Relaxed point defects in YThGe2 (Cmcm)

Each is one defect in a periodic cell, named by the atoms that it adds and removes. Nearby atoms may have rearranged, and its site needn't be the most stable one. Unless it was free, the lattice is the bulk crystal's, which may come from another functional.

One Y vacancy (Ge24Th12Y11), relaxed in r2SCAN:
47
Lattice="8.6987 0 -4.1207 -2.1747 -11.4837 0 -6.524 11.4837 -8.2414" pbc="T T T"
Ge 0.005 4.209 -11.332
Th -0.001 7.252 -11.332
Ge -0.026 10.613 -11.336
Y 0.005 -1.352 -9.318
Ge -2.15 0.84 -9.264
Ge 2.155 0.851 -9.264
Th -2.153 4.194 -9.279
Th 2.165 4.225 -9.279
Ge -2.175 7.202 -9.267
Ge 2.174 7.251 -9.277
Y -2.177 10.029 -9.272
Th 2.174 -4.2 -7.214
Ge -6.502 -0.851 -7.206
Ge -2.176 -0.943 -7.233
Ge 2.189 -0.939 -7.237
Y -4.312 1.43 -7.213
Y 0.002 1.435 -7.208
Y 4.349 1.438 -7.214
Ge -4.356 4.255 -7.221
Ge 0.006 4.26 -7.221
Ge 4.352 4.268 -7.211
Th -4.354 7.28 -7.212
Th 0.005 7.285 -7.208
Ge -4.355 -4.27 -5.156
Y -4.328 -1.445 -5.158
Y -0.002 -1.431 -5.152
Ge 6.54 0.843 -5.165
Ge 2.178 0.964 -5.158
Th -2.172 4.205 -5.155
Th 0.002 -7.28 -5.148
Th 4.368 -7.289 -5.143
Ge 0.004 -4.256 -5.148
Ge 4.349 -4.279 -5.15
Y 4.323 -1.448 -5.144
Ge -2.177 0.963 -5.146
Y 2.135 -10.06 -3.087
Ge -2.175 -7.223 -3.081
Ge 2.187 -7.239 -3.082
Th -2.175 -4.195 -3.093
Th 2.172 -4.207 -3.085
Ge -2.195 -0.944 -3.061
Ge 2.17 -0.945 -3.073
Y -0.001 1.434 -3.095
Ge -0.027 -10.637 -1.032
Th -0.014 -7.259 -1.027
Ge -0.001 -4.234 -1.027
Y -0.006 -1.352 -0.983

One Th vacancy (Ge24Th11Y12), relaxed in r2SCAN:
47
Lattice="8.6987 0 -4.1207 -2.1747 -11.4837 0 -6.524 11.4837 -8.2414" pbc="T T T"
Y 0.048 1.439 -11.329
Ge -0.016 4.241 -11.332
Ge -0.006 10.762 -11.331
Ge -2.143 7.224 -9.354
Y -0.001 -1.461 -9.314
Ge -2.171 0.923 -9.276
Ge 2.189 0.901 -9.26
Th -2.165 4.243 -9.288
Th 2.17 4.201 -9.285
Ge 2.218 7.196 -9.32
Y -2.163 10.032 -9.313
Ge -2.171 -0.974 -7.286
Th 0.004 7.281 -7.269
Th 2.17 -4.21 -7.212
Ge -6.495 -0.947 -7.214
Ge 2.175 -0.94 -7.213
Y -4.339 1.431 -7.211
Y -0.007 1.435 -7.203
Y 4.358 1.434 -7.212
Ge -4.342 4.269 -7.217
Ge 0.002 4.277 -7.228
Ge 4.344 4.265 -7.209
Th -4.303 7.274 -7.229
Th -0.011 -7.272 -5.151
Ge -0.032 -4.259 -5.158
Y -4.311 -1.433 -5.15
Y -0.035 -1.427 -5.153
Ge 2.17 0.92 -5.159
Th -2.17 4.195 -5.15
Th 4.353 -7.253 -5.138
Ge -4.319 -4.26 -5.144
Ge 4.301 -4.269 -5.108
Y 4.352 -1.45 -5.105
Ge 6.522 0.93 -5.144
Ge -2.173 1.024 -5.149
Y 2.134 -10.017 -3.088
Ge -2.18 -7.201 -3.075
Ge 2.163 -7.193 -3.088
Th 2.124 -4.186 -3.071
Ge 2.147 -0.93 -3.084
Y -0.009 1.44 -3.099
Th -2.182 -4.198 -3.033
Ge -2.178 -0.972 -3.017
Ge 0.007 -10.567 -1.033
Th -0.013 -7.264 -1.016
Y -0.012 -1.453 -0.989
Ge -0.032 -4.27 -0.946

One Ge vacancy (Ge23Th12Y12), relaxed in r2SCAN:
47
Lattice="8.6987 0 -4.1207 -2.1747 -11.4837 0 -6.524 11.4837 -8.2414" pbc="T T T"
Y -0.08 1.386 -11.334
Ge -0.008 4.206 -11.335
Th -0.004 7.122 -11.334
Ge 2.154 0.962 -9.273
Th -2.181 4.186 -9.253
Th 2.169 4.204 -9.265
Ge -2.159 7.219 -9.269
Ge 2.15 7.232 -9.278
Y 0.015 -1.429 -9.16
Ge -2.183 0.799 -9.248
Y -2.225 10.048 -9.158
Th 2.173 -4.192 -7.211
Ge -6.615 -0.924 -7.198
Ge -2.19 -0.912 -7.185
Ge 2.175 -0.899 -7.205
Y -4.34 1.46 -7.199
Y -0.027 1.463 -7.201
Y 4.377 1.463 -7.223
Ge -4.357 4.287 -7.209
Ge 0.003 4.286 -7.205
Ge 4.346 4.29 -7.216
Th -4.368 7.294 -7.213
Th 0 7.29 -7.199
Y 4.334 -1.433 -5.254
Th 0.011 -7.267 -5.15
Th 4.345 -7.297 -5.17
Ge -4.362 -4.243 -5.154
Y -4.371 -1.415 -5.153
Ge 6.53 0.798 -5.175
Ge -2.177 0.984 -5.151
Ge 2.19 0.956 -5.151
Th -2.178 4.228 -5.152
Ge 0.012 -4.252 -5.144
Ge 4.367 -4.264 -5.149
Y 0.018 -1.419 -5.148
Y 2.253 -10.078 -3.093
Ge -2.169 -7.203 -3.095
Ge 2.186 -7.241 -3.089
Th -2.175 -4.197 -3.101
Th 2.194 -4.213 -3.087
Ge -2.163 -0.916 -3.116
Ge 2.265 -0.922 -3.107
Y -0.013 1.458 -3.101
Y 0.049 -1.439 -1.153
Ge -0.003 -10.533 -1.033
Th 0.005 -7.297 -1.039
Ge -0.018 -4.263 -1.029
